Relaxed structures from a DFT study of the coincidence interface of C54 TiSi2(001) with N-terminated TiN(111)

They can include metastable forms and reference structures, such as a clean host or a free molecule. Learned potentials proposed many of the starting structures, and made any amorphous part.

A periodic cell (N76Si80Ti97), relaxed in r2SCAN with the first 59 atoms held:
253
Lattice="11.873 4.1324 0 2.3153 12.3972 0 0.3063 0.0938 21.0042" pbc="T T T"
Si 6.385 12.35 0.488
Si 3.895 8.522 0.583
Ti 8.845 11.006 0.603
Ti 3.922 11.209 0.566
Si 8.738 5.504 0.736
Ti 11.044 15.265 0.749
Si 1.607 1.843 0.814
Ti 4.08 2.901 0.788
Si 6.395 4.284 0.844
Si 4.021 5.737 0.786
Ti 6.512 7.001 0.759
Ti 11.2 7.111 0.808
Si 8.905 8.346 0.818
Si 6.304 9.823 0.833
Si 8.773 14.179 0.828
Si 11.413 4.548 0.89
Si 11.329 9.663 0.921
Si 11.13 12.058 0.882
Si 12.973 13.611 0.883
Si 1.766 4.23 1.019
Ti 1.603 7.01 0.961
Ti 6.421 7.929 18.948
Ti 3.5 8.15 18.948
Ti 5.175 10.5 18.924
Ti 6.746 12.921 18.891
Ti 1.578 0.713 18.964
Ti 6.043 2.951 18.984
Ti 3.167 3.127 19.012
Ti 10.599 5.1 19.009
Ti 7.681 5.336 18.957
Ti 4.798 5.538 18.992
Ti 12.162 7.48 18.991
Ti 9.275 7.725 18.959
Ti 10.864 10.109 19.021
Ti 7.993 10.312 18.991
Ti 9.603 12.75 19.025
Ti 11.27 15.127 19.01
Ti 1.856 5.755 19.059
Ti 2.295 10.737 19.05
Ti 12.488 12.507 19.057
N 4.554 2.164 20.031
N 7.794 7.007 20.037
N 1.678 2.338 20.087
N 6.182 4.607 20.147
N 10.671 6.753 20.056
N 2.052 7.411 20.069
N 6.521 9.55 20.11
N 5.36 12.186 20.144
N 3.772 9.729 20.222
N 10.901 11.841 20.192
N 8.017 12.063 20.21
N 9.78 14.42 20.2
N 14.333 16.489 20.247
N 9.073 4.479 20.268
N 12.162 9.112 20.297
N 9.327 9.389 20.256
N 12.675 14.261 20.308
N 4.884 7.175 20.629
N 3.288 4.793 20.661
Ti 2.795 9.053 2.821
Si 7.564 11.808 2.827
Ti 5.245 13.252 2.811
Ti 9.985 4.94 2.908
Ti 5.232 4.987 2.929
Si 5.196 7.702 2.926
Ti 7.592 9.053 2.866
Si 5.21 10.571 2.891
Si 2.767 11.773 2.897
Ti 9.943 13.189 2.881
Si 5.276 2.244 3.012
Si 0.564 2.264 3.05
Si 7.559 3.542 2.982
Si 2.887 3.583 3.035
Si 2.926 6.317 2.991
Si 7.687 6.356 2.992
Si 9.947 7.64 3.013
Si 9.978 10.423 2.97
Si 12.35 14.669 2.953
Ti 12.397 9.076 3.095
Si 12.282 11.748 3.128
Ti 5.241 9.109 5.012
Si 2.887 10.471 5.026
Si 7.661 10.478 4.968
Si 5.154 11.856 4.987
Ti 0.504 0.788 5.075
Si 2.894 2.196 5.094
Si 5.217 3.564 5.096
Si 9.936 3.552 5.103
Ti 7.616 4.944 5.123
Si 10.038 6.336 5.111
Si 5.279 6.394 5.089
Si 2.824 7.691 5.067
Si 7.614 7.674 5.088
Ti 10.022 9.056 5.119
Si 9.961 11.788 5.108
Ti 7.584 13.188 5.055
Ti 12.333 13.236 5.109
Si 9.987 14.602 5.079
Ti 2.855 4.967 5.156
Si 12.33 7.651 5.206
Si 12.412 10.493 5.211
Si 4.039 9.8 7.132
Ti 6.439 11.187 7.061
Si 4.064 1.49 7.204
Ti 6.437 2.874 7.238
Si 4.103 4.299 7.241
Si 11.141 5.474 7.194
Si 6.373 5.607 7.241
Si 6.474 8.44 7.151
Si 1.81 8.566 7.159
Si 8.777 9.814 7.155
Si 4.112 12.572 7.179
Si 8.833 12.579 7.228
Ti 13.536 15.261 7.222
Ti 1.71 2.841 7.341
Si 8.843 4.251 7.252
Si 1.555 5.461 7.312
Ti 8.827 6.982 7.296
Ti 4.055 7.103 7.281
Si 11.204 8.48 7.304
Si 11.109 13.878 7.264
Ti 11.181 11.102 7.357
Si 1.908 7.161 9.089
Si 11.02 6.825 9.159
Si 8.422 8.554 9.231
Si 6.366 9.877 9.174
Ti 4.035 11.19 9.248
Si 3.948 5.635 9.337
Ti 6.366 7.05 9.324
Si 6.447 12.487 9.288
Ti 4.12 2.929 9.366
Si 11.231 4.13 9.358
Ti 8.706 11.077 9.352
Si 10.932 12.654 9.373
Ti 11.114 15.26 9.438
Si 1.757 4.062 9.543
Si 6.437 4.323 9.47
Si 8.625 5.481 9.47
Si 4.349 8.616 9.491
Si 8.636 13.865 9.464
Si 13.426 13.998 9.463
Si 2.111 1.348 9.687
Si 11.451 10.363 9.961
Si 9.638 9.316 11.121
Si 8.099 7.021 11.17
Si 3.252 9.793 11.182
Ti 1.861 5.814 11.484
Si 5.76 8.178 11.477
Si 7.412 10.833 11.463
Ti 12.557 12.538 11.497
Ti 10.456 5.123 11.552
Ti 4.98 5.491 11.589
Ti 12.07 7.608 11.567
Si 3.885 12.303 11.558
Ti 9.65 12.637 11.606
Ti 6.062 2.9 11.657
Si 3.224 3.079 11.751
Si 11.315 15.141 11.89
N 6.538 9.544 12.411
N 12.013 4.215 12.637
N 3.323 4.767 12.633
N 1.755 2.547 12.683
N 10.705 6.743 12.733
N 4.987 7.219 12.738
N 1.998 7.421 12.711
N 8.079 11.916 12.725
N 4.507 2.264 12.794
N 9.109 4.285 12.82
N 6.209 4.559 12.794
N 12.323 9.158 12.759
N 9.395 9.383 12.842
N 11.01 11.825 12.79
N 5.138 12.216 12.792
N 12.535 14.193 12.814
N 9.818 14.39 12.767
N 7.84 6.978 12.864
N 3.597 9.796 12.881
Ti 3.361 6.522 13.899
Ti 10.823 8.416 13.943
Ti 12.328 10.82 13.932
Ti 3.063 1.47 13.978
Ti 7.528 3.678 14.033
Ti 1.832 4.141 14.038
Ti 12.127 5.847 13.963
Ti 9.26 6.029 13.961
Ti 6.336 6.214 14.007
Ti 7.925 8.645 13.981
Ti 4.975 8.859 14.01
Ti 2.085 9.034 13.956
Ti 9.539 11.032 13.999
Ti 6.559 11.313 13.954
Ti 8.197 13.636 13.954
Ti 4.674 3.919 14.072
Ti 3.715 11.465 14.051
Ti 11.08 13.427 14.086
Ti 12.826 15.807 14.071
N 6.054 2.922 15.249
N 10.601 5.103 15.233
N 4.781 5.563 15.24
N 1.908 5.787 15.24
N 12.192 7.514 15.228
N 9.298 7.71 15.224
N 6.407 7.927 15.214
N 3.503 8.137 15.223
N 7.998 10.316 15.199
N 5.126 10.523 15.223
N 6.73 12.932 15.227
N 1.562 0.762 15.252
N 3.168 3.155 15.266
N 7.71 5.315 15.256
N 10.894 10.095 15.258
N 2.253 10.715 15.278
N 12.495 12.484 15.265
N 9.604 12.709 15.259
N 11.276 15.111 15.29
Ti 8.128 11.97 16.444
Ti 4.553 2.226 16.472
Ti 1.67 2.438 16.505
Ti 11.932 4.161 16.527
Ti 9.082 4.376 16.498
Ti 6.179 4.592 16.544
Ti 3.303 4.828 16.524
Ti 10.679 6.765 16.479
Ti 7.77 6.978 16.468
Ti 4.914 7.189 16.458
Ti 2.028 7.395 16.527
Ti 12.281 9.168 16.504
Ti 9.394 9.39 16.481
Ti 6.512 9.588 16.473
Ti 3.629 9.817 16.485
Ti 5.235 12.189 16.454
Ti 12.653 14.159 16.537
Ti 9.766 14.387 16.51
Ti 11.013 11.773 16.553
N 3.058 1.489 17.702
N 7.577 3.651 17.747
N 12.067 5.822 17.739
N 9.187 6.047 17.738
N 6.271 6.253 17.738
N 10.783 8.457 17.735
N 7.889 8.65 17.701
N 5.02 8.843 17.698
N 6.639 11.249 17.675
N 3.765 11.457 17.749
N 8.256 13.669 17.706
N 4.665 3.88 17.753
N 1.795 4.102 17.758
N 3.401 6.47 17.772
N 2.134 9.071 17.774
N 12.393 10.829 17.788
N 9.495 11.057 17.765
N 11.128 13.45 17.781
N 12.774 15.821 17.776

A periodic cell (N76Si80Ti97), relaxed in r2SCAN with the first 59 atoms held:
253
Lattice="11.873 4.1324 0 2.3153 12.3972 0 0.3063 0.0938 21.0042" pbc="T T T"
Si 6.385 12.35 0.488
Si 3.895 8.522 0.583
Ti 8.845 11.006 0.603
Ti 3.922 11.209 0.566
Si 8.738 5.504 0.736
Ti 11.044 15.265 0.749
Si 1.607 1.843 0.814
Ti 4.08 2.901 0.788
Si 6.395 4.284 0.844
Si 4.021 5.737 0.786
Ti 6.512 7.001 0.759
Ti 11.2 7.111 0.808
Si 8.905 8.346 0.818
Si 6.304 9.823 0.833
Si 8.773 14.179 0.828
Si 11.413 4.548 0.89
Si 11.329 9.663 0.921
Si 11.13 12.058 0.882
Si 12.973 13.611 0.883
Si 1.766 4.23 1.019
Ti 1.603 7.01 0.961
Ti 6.421 7.929 18.948
Ti 3.5 8.15 18.948
Ti 5.175 10.5 18.924
Ti 6.746 12.921 18.891
Ti 1.578 0.713 18.964
Ti 6.043 2.951 18.984
Ti 3.167 3.127 19.012
Ti 10.599 5.1 19.009
Ti 7.681 5.336 18.957
Ti 4.798 5.538 18.992
Ti 12.162 7.48 18.991
Ti 9.275 7.725 18.959
Ti 10.864 10.109 19.021
Ti 7.993 10.312 18.991
Ti 9.603 12.75 19.025
Ti 11.27 15.127 19.01
Ti 1.856 5.755 19.059
Ti 2.295 10.737 19.05
Ti 12.488 12.507 19.057
N 4.554 2.164 20.031
N 7.794 7.007 20.037
N 1.678 2.338 20.087
N 6.182 4.607 20.147
N 10.671 6.753 20.056
N 2.052 7.411 20.069
N 6.521 9.55 20.11
N 5.36 12.186 20.144
N 3.772 9.729 20.222
N 10.901 11.841 20.192
N 8.017 12.063 20.21
N 9.78 14.42 20.2
N 14.333 16.489 20.247
N 9.073 4.479 20.268
N 12.162 9.112 20.297
N 9.327 9.389 20.256
N 12.675 14.261 20.308
N 4.884 7.175 20.629
N 3.288 4.793 20.661
Ti 2.794 9.059 2.823
Ti 5.244 13.249 2.806
Ti 9.982 4.937 2.916
Ti 5.231 4.986 2.934
Si 5.196 7.7 2.924
Ti 7.589 9.068 2.883
Si 5.208 10.571 2.879
Si 2.75 11.764 2.889
Si 7.557 11.82 2.858
Ti 9.936 13.199 2.902
Si 5.28 2.241 3.031
Si 0.556 2.268 3.026
Si 7.553 3.544 3.001
Si 2.888 3.591 3.024
Si 2.934 6.327 2.985
Si 7.682 6.345 2.987
Si 9.942 7.644 3.007
Si 9.975 10.438 2.971
Si 12.347 14.67 2.965
Ti 12.398 9.092 3.083
Si 12.28 11.771 3.129
Ti 5.227 9.111 5.003
Si 2.883 10.49 5.037
Si 7.625 10.494 5.017
Si 5.156 11.834 4.982
Ti 0.496 0.796 5.054
Si 2.895 2.202 5.072
Si 9.937 3.549 5.132
Si 5.182 3.554 5.129
Ti 2.844 4.975 5.141
Si 10.029 6.338 5.102
Si 5.268 6.393 5.103
Si 2.813 7.702 5.077
Si 7.615 7.663 5.066
Si 12.294 7.667 5.15
Ti 9.985 9.068 5.11
Si 9.947 11.795 5.117
Ti 7.545 13.206 5.121
Ti 12.319 13.254 5.132
Si 9.964 14.622 5.121
Ti 7.61 4.95 5.151
Si 12.389 10.514 5.2
Si 6.47 8.388 7.105
Si 4.009 9.716 7.096
Si 4.146 12.657 7.059
Ti 1.641 2.883 7.237
Si 11.176 5.483 7.205
Si 11.207 8.517 7.246
Si 1.797 8.591 7.184
Si 8.772 9.783 7.183
Ti 6.402 11.227 7.17
Si 8.816 12.563 7.249
Si 3.984 1.599 7.301
Si 4.052 4.321 7.281
Si 8.849 4.258 7.274
Si 1.571 5.512 7.26
Si 6.334 5.596 7.268
Ti 8.852 6.997 7.286
Ti 4.032 7.102 7.319
Si 11.105 13.888 7.29
Ti 13.562 15.266 7.304
Ti 6.389 2.904 7.353
Ti 11.173 11.121 7.368
Si 4.12 11.194 9.03
Si 11.13 6.923 9.1
Si 1.765 7.202 9.086
Si 6.512 9.679 9.128
Ti 6.385 7.077 9.336
Si 8.564 8.484 9.283
Ti 8.702 11.077 9.349
Si 2.546 1.874 9.397
Si 11.471 4.225 9.423
Si 3.762 5.681 9.416
Si 11.005 12.63 9.409
Si 4.727 3.164 9.467
Si 1.648 4.12 9.474
Si 6.733 4.476 9.542
Si 8.887 5.54 9.467
Si 4.315 8.595 9.512
Si 8.786 13.79 9.469
Si 13.389 13.929 9.513
Ti 11.157 15.281 9.459
Si 6.284 12.186 9.655
Si 11.46 10.316 9.95
Si 9.66 9.374 11.143
Si 3.344 10.021 11.137
Si 8.085 6.954 11.179
Ti 1.878 5.804 11.456
Si 5.789 8.21 11.493
Si 7.38 10.874 11.488
Ti 3.94 12.88 11.495
Ti 3.212 3.109 11.564
Ti 10.518 5.093 11.595
Ti 4.984 5.536 11.598
Ti 12.077 7.58 11.558
Ti 12.508 12.516 11.564
Ti 9.642 12.629 11.62
Ti 6.127 2.923 11.651
Si 11.331 15.138 11.909
N 6.544 9.558 12.425
N 3.344 4.841 12.647
N 4.594 2.227 12.741
N 1.677 2.376 12.655
N 10.694 6.737 12.746
N 5.001 7.244 12.744
N 1.993 7.421 12.712
N 11.935 4.164 12.754
N 9.105 4.278 12.845
N 6.224 4.575 12.798
N 12.332 9.13 12.764
N 3.599 9.784 12.837
N 11.015 11.813 12.801
N 8.096 11.91 12.755
N 5.218 12.179 12.83
N 12.544 14.178 12.825
N 9.844 14.381 12.785
N 7.853 6.975 12.868
N 9.405 9.376 12.852
Ti 3.09 1.481 13.899
Ti 3.361 6.503 13.884
Ti 12.347 10.788 13.938
Ti 7.539 3.679 14.045
Ti 4.669 3.91 14.024
Ti 1.858 4.08 13.952
Ti 12.13 5.834 13.979
Ti 9.25 6.026 13.98
Ti 6.334 6.219 14.018
Ti 10.825 8.4 13.954
Ti 7.931 8.644 13.988
Ti 4.979 8.871 14.015
Ti 2.104 9.039 13.952
Ti 9.548 11.029 14.01
Ti 6.558 11.322 13.994
Ti 3.725 11.482 13.965
Ti 8.208 13.655 13.959
Ti 11.098 13.419 14.117
Ti 12.849 15.824 14.062
N 1.577 0.754 15.24
N 6.055 2.926 15.247
N 3.178 3.142 15.248
N 10.6 5.1 15.25
N 4.782 5.551 15.233
N 1.914 5.754 15.218
N 12.199 7.504 15.228
N 9.301 7.708 15.23
N 6.408 7.928 15.216
N 3.508 8.128 15.216
N 8.008 10.313 15.212
N 5.123 10.526 15.225
N 6.742 12.936 15.234
N 7.708 5.313 15.264
N 10.904 10.086 15.263
N 2.268 10.716 15.272
N 12.508 12.473 15.267
N 9.609 12.705 15.265
N 11.278 15.105 15.302
Ti 4.557 2.223 16.47
Ti 1.678 2.435 16.497
Ti 11.933 4.146 16.533
Ti 9.076 4.367 16.511
Ti 6.178 4.588 16.542
Ti 3.306 4.83 16.514
Ti 10.675 6.762 16.497
Ti 7.773 6.977 16.47
Ti 4.915 7.191 16.458
Ti 2.031 7.4 16.529
Ti 12.289 9.158 16.503
Ti 9.405 9.381 16.484
Ti 6.522 9.578 16.48
Ti 3.639 9.813 16.484
Ti 8.15 11.958 16.468
Ti 5.236 12.183 16.456
Ti 12.65 14.15 16.548
Ti 9.762 14.377 16.519
Ti 11.021 11.765 16.554
N 3.057 1.487 17.7
N 4.664 3.879 17.748
N 12.071 5.817 17.736
N 9.187 6.042 17.743
N 6.271 6.252 17.737
N 10.791 8.453 17.737
N 7.894 8.648 17.706
N 5.023 8.842 17.698
N 6.64 11.246 17.676
N 3.769 11.456 17.75
N 8.253 13.665 17.709
N 7.574 3.646 17.751
N 1.8 4.098 17.757
N 3.402 6.468 17.768
N 2.138 9.071 17.771
N 12.4 10.825 17.788
N 9.503 11.052 17.772
N 11.13 13.446 17.782
N 12.775 15.816 17.78

A periodic cell (N76Si80Ti97), relaxed in r2SCAN with the first 59 atoms held:
253
Lattice="11.873 4.1324 0 2.3153 12.3972 0 0.3063 0.0938 21.0042" pbc="T T T"
Si 6.385 12.35 0.488
Si 3.895 8.522 0.583
Ti 8.845 11.006 0.603
Ti 3.922 11.209 0.566
Si 8.738 5.504 0.736
Ti 11.044 15.265 0.749
Si 1.607 1.843 0.814
Ti 4.08 2.901 0.788
Si 6.395 4.284 0.844
Si 4.021 5.737 0.786
Ti 6.512 7.001 0.759
Ti 11.2 7.111 0.808
Si 8.905 8.346 0.818
Si 6.304 9.823 0.833
Si 8.773 14.179 0.828
Si 11.413 4.548 0.89
Si 11.329 9.663 0.921
Si 11.13 12.058 0.882
Si 12.973 13.611 0.883
Si 1.766 4.23 1.019
Ti 1.603 7.01 0.961
Ti 6.421 7.929 18.948
Ti 3.5 8.15 18.948
Ti 5.175 10.5 18.924
Ti 6.746 12.921 18.891
Ti 1.578 0.713 18.964
Ti 6.043 2.951 18.984
Ti 3.167 3.127 19.012
Ti 10.599 5.1 19.009
Ti 7.681 5.336 18.957
Ti 4.798 5.538 18.992
Ti 12.162 7.48 18.991
Ti 9.275 7.725 18.959
Ti 10.864 10.109 19.021
Ti 7.993 10.312 18.991
Ti 9.603 12.75 19.025
Ti 11.27 15.127 19.01
Ti 1.856 5.755 19.059
Ti 2.295 10.737 19.05
Ti 12.488 12.507 19.057
N 4.554 2.164 20.031
N 7.794 7.007 20.037
N 1.678 2.338 20.087
N 6.182 4.607 20.147
N 10.671 6.753 20.056
N 2.052 7.411 20.069
N 6.521 9.55 20.11
N 5.36 12.186 20.144
N 3.772 9.729 20.222
N 10.901 11.841 20.192
N 8.017 12.063 20.21
N 9.78 14.42 20.2
N 14.333 16.489 20.247
N 9.073 4.479 20.268
N 12.162 9.112 20.297
N 9.327 9.389 20.256
N 12.675 14.261 20.308
N 4.884 7.175 20.629
N 3.288 4.793 20.661
Ti 2.799 9.049 2.831
Si 7.563 11.81 2.846
Ti 5.246 13.237 2.796
Ti 9.985 4.931 2.913
Ti 5.234 4.982 2.924
Si 5.199 7.693 2.928
Ti 7.593 9.053 2.873
Si 5.211 10.561 2.889
Si 2.765 11.759 2.899
Ti 9.943 13.187 2.89
Si 5.281 2.228 3.017
Si 0.559 2.254 3.028
Si 7.56 3.533 2.987
Si 2.895 3.582 3.018
Si 2.934 6.324 2.987
Si 7.688 6.343 2.985
Si 9.943 7.633 3.007
Si 9.978 10.426 2.963
Si 12.354 14.662 2.962
Ti 12.402 9.081 3.079
Si 12.289 11.755 3.133
Si 2.913 2.187 5.049
Ti 5.258 9.096 5.009
Si 7.663 10.473 4.986
Si 5.181 11.841 4.984
Ti 0.521 0.793 5.061
Si 9.957 3.54 5.124
Si 5.213 3.553 5.099
Ti 7.637 4.933 5.126
Ti 2.864 4.962 5.125
Si 10.048 6.33 5.107
Si 5.284 6.376 5.102
Si 2.845 7.671 5.098
Si 7.628 7.652 5.072
Si 12.317 7.658 5.148
Ti 10.021 9.057 5.104
Si 2.903 10.457 5.052
Si 9.993 11.784 5.104
Ti 7.582 13.194 5.1
Ti 12.358 13.233 5.126
Si 10.008 14.602 5.095
Si 12.429 10.492 5.201
Si 6.482 8.379 7.124
Si 4.079 9.746 7.142
Ti 6.466 11.188 7.103
Si 4.098 12.537 7.116
Si 4.004 1.561 7.244
Ti 1.683 2.868 7.211
Si 4.092 4.241 7.22
Si 11.177 5.472 7.202
Si 6.363 5.551 7.232
Si 1.833 8.563 7.193
Si 8.801 9.783 7.16
Si 8.868 12.537 7.226
Ti 6.429 2.852 7.279
Si 8.867 4.25 7.268
Si 1.619 5.493 7.29
Ti 8.858 6.978 7.295
Si 11.242 8.502 7.25
Ti 11.202 11.105 7.349
Si 11.143 13.871 7.28
Ti 13.575 15.267 7.285
Ti 4.07 6.992 7.383
Si 11.12 6.897 9.107
Si 1.917 7.154 9.114
Si 6.392 9.738 9.116
Si 8.49 8.522 9.242
Ti 4.114 11.191 9.189
Si 2.481 1.645 9.325
Ti 6.431 7.011 9.323
Ti 8.787 11.056 9.343
Si 4.733 2.973 9.377
Si 11.442 4.22 9.438
Si 6.72 4.357 9.411
Si 11.095 12.614 9.398
Si 8.891 13.777 9.429
Si 1.625 4.036 9.475
Si 8.794 5.54 9.498
Si 4.337 8.559 9.539
Si 13.525 13.989 9.521
Ti 11.22 15.264 9.451
Si 4.064 5.501 9.57
Si 6.445 12.105 9.585
Si 11.488 10.292 9.965
Si 9.656 9.307 11.14
Si 8.112 7.023 11.194
Si 3.397 9.961 11.199
Ti 3.196 3.129 11.486
Ti 1.845 5.807 11.453
Si 5.784 8.197 11.476
Si 7.438 10.833 11.476
Ti 12.558 12.532 11.544
Ti 1.573 0.544 11.579
Ti 6.095 2.936 11.613
Ti 10.47 5.114 11.605
Ti 12.051 7.604 11.556
Ti 9.67 12.636 11.611
Si 4.851 5.609 11.813
Si 11.335 15.142 11.905
N 6.537 9.542 12.412
N 1.669 2.398 12.641
N 4.58 2.251 12.709
N 6.097 4.673 12.679
N 3.382 4.887 12.658
N 4.987 7.175 12.702
N 1.998 7.423 12.721
N 8.101 11.91 12.732
N 9.826 14.406 12.75
N 11.909 4.173 12.756
N 9.077 4.289 12.843
N 10.677 6.747 12.756
N 12.329 9.147 12.769
N 11.02 11.828 12.799
N 5.189 12.202 12.841
N 12.536 14.189 12.837
N 7.835 6.978 12.881
N 9.398 9.385 12.858
N 3.601 9.776 12.89
Ti 3.094 1.507 13.891
Ti 12.332 10.806 13.934
Ti 8.201 13.667 13.93
Ti 7.532 3.691 14.03
Ti 1.837 4.058 13.954
Ti 12.117 5.845 13.984
Ti 9.239 6.036 13.987
Ti 3.304 6.531 13.971
Ti 10.819 8.413 13.962
Ti 7.931 8.65 13.994
Ti 4.977 8.886 14.037
Ti 2.078 9.049 13.969
Ti 9.544 11.036 14.008
Ti 6.552 11.338 13.974
Ti 3.716 11.488 13.989
Ti 4.663 3.897 14.059
Ti 6.343 6.23 14.053
Ti 11.076 13.439 14.104
Ti 12.838 15.836 14.064
N 1.569 0.763 15.242
N 6.054 2.932 15.236
N 3.167 3.148 15.246
N 4.774 5.555 15.244
N 1.899 5.754 15.228
N 12.191 7.51 15.234
N 9.296 7.714 15.236
N 6.4 7.934 15.214
N 3.5 8.141 15.233
N 8.002 10.323 15.207
N 5.122 10.534 15.226
N 6.737 12.941 15.221
N 10.593 5.108 15.255
N 7.7 5.316 15.262
N 10.895 10.094 15.265
N 2.254 10.725 15.281
N 12.493 12.483 15.268
N 9.598 12.714 15.257
N 11.257 15.117 15.294
Ti 4.553 2.225 16.458
Ti 1.679 2.44 16.492
Ti 11.922 4.151 16.545
Ti 9.057 4.377 16.5
Ti 6.172 4.594 16.541
Ti 3.307 4.829 16.516
Ti 10.673 6.769 16.498
Ti 7.763 6.983 16.467
Ti 4.912 7.188 16.468
Ti 2.026 7.405 16.54
Ti 12.293 9.17 16.501
Ti 9.399 9.387 16.49
Ti 6.518 9.581 16.474
Ti 3.632 9.811 16.478
Ti 8.146 11.963 16.464
Ti 5.232 12.185 16.454
Ti 12.636 14.158 16.547
Ti 9.744 14.388 16.508
Ti 11.016 11.771 16.554
N 3.057 1.486 17.698
N 4.663 3.878 17.749
N 12.071 5.822 17.736
N 9.187 6.045 17.743
N 6.27 6.252 17.741
N 10.79 8.457 17.736
N 7.893 8.651 17.708
N 5.021 8.845 17.699
N 6.639 11.247 17.674
N 3.766 11.456 17.747
N 8.248 13.667 17.708
N 7.568 3.648 17.751
N 1.797 4.1 17.758
N 3.399 6.468 17.772
N 2.13 9.078 17.772
N 12.395 10.83 17.792
N 9.498 11.056 17.77
N 11.12 13.451 17.779
N 12.766 15.821 17.779
